Relaxed crystal structures

Cr2S3 (Pnma), relaxed in r2SCAN:
{"group": "Pnma", "cell": {"a": 9.578, "b": 3.46, "c": 10.935}, "sites": [["Cr", "4c", 0.1289, 0.25, 0.9236], ["Cr", "4c", 0.129, 0.25, 0.2517], ["S", "4c", 0.1271, 0.75, 0.0839], ["S", "4c", 0.1213, 0.75, 0.7767], ["S", "4c", 0.1263, 0.75, 0.3962]]}

Cr2S2Cl (Pnma), relaxed in r2SCAN:
{"group": "Pnma", "cell": {"a": 9.842, "b": 3.536, "c": 10.843}, "sites": [["Cr", "4c", 0.1268, 0.25, 0.9184], ["Cr", "4c", 0.1262, 0.25, 0.2443], ["S", "4c", 0.1161, 0.75, 0.0809], ["S", "4c", 0.125, 0.75, 0.7685], ["Cl", "4c", 0.1269, 0.75, 0.4094]]}

MnCrSe2Br (Pnma), relaxed in r2SCAN:
{"group": "Pnma", "cell": {"a": 10.457, "b": 3.748, "c": 11.578}, "sites": [["Cr", "4c", 0.1241, 0.25, 0.9196], ["Mn", "4c", 0.1283, 0.25, 0.249], ["Se", "4c", 0.1171, 0.75, 0.0764], ["Se", "4c", 0.122, 0.75, 0.7714], ["Br", "4c", 0.1289, 0.75, 0.4162]]}

MnCrSe2Br (Pnma), relaxed in r2SCAN:
{"group": "Pnma", "cell": {"a": 10.516, "b": 3.702, "c": 11.519}, "sites": [["Mn", "4c", 0.1248, 0.25, 0.9118], ["Cr", "4c", 0.1207, 0.25, 0.2447], ["Se", "4c", 0.1239, 0.75, 0.0899], ["Se", "4c", 0.1299, 0.75, 0.76], ["Br", "4c", 0.1164, 0.75, 0.4035]]}

MnCrTeSeBr (Pnma), relaxed in r2SCAN:
{"group": "Pnma", "cell": {"a": 11.268, "b": 3.828, "c": 11.521}, "sites": [["Cr", "4c", 0.1164, 0.25, 0.9188], ["Mn", "4c", 0.1371, 0.25, 0.2455], ["Se", "4c", 0.1089, 0.75, 0.0761], ["Te", "4c", 0.1133, 0.75, 0.7505], ["Br", "4c", 0.1523, 0.75, 0.4125]]}

MnCrTe2I (Pnma), relaxed in r2SCAN:
{"group": "Pnma", "cell": {"a": 11.333, "b": 4.056, "c": 12.416}, "sites": [["Cr", "4c", 0.1253, 0.25, 0.9198], ["Mn", "4c", 0.1284, 0.25, 0.25], ["Te", "4c", 0.1161, 0.75, 0.0778], ["Te", "4c", 0.1221, 0.75, 0.769], ["I", "4c", 0.128, 0.75, 0.4169]]}

CrVTe2I (Pnma), relaxed in r2SCAN:
{"group": "Pnma", "cell": {"a": 11.278, "b": 4.008, "c": 12.412}, "sites": [["Cr", "4c", 0.1265, 0.25, 0.9193], ["V", "4c", 0.1298, 0.25, 0.2463], ["Te", "4c", 0.1155, 0.75, 0.0834], ["Te", "4c", 0.1226, 0.75, 0.769], ["I", "4c", 0.1254, 0.75, 0.4097]]}
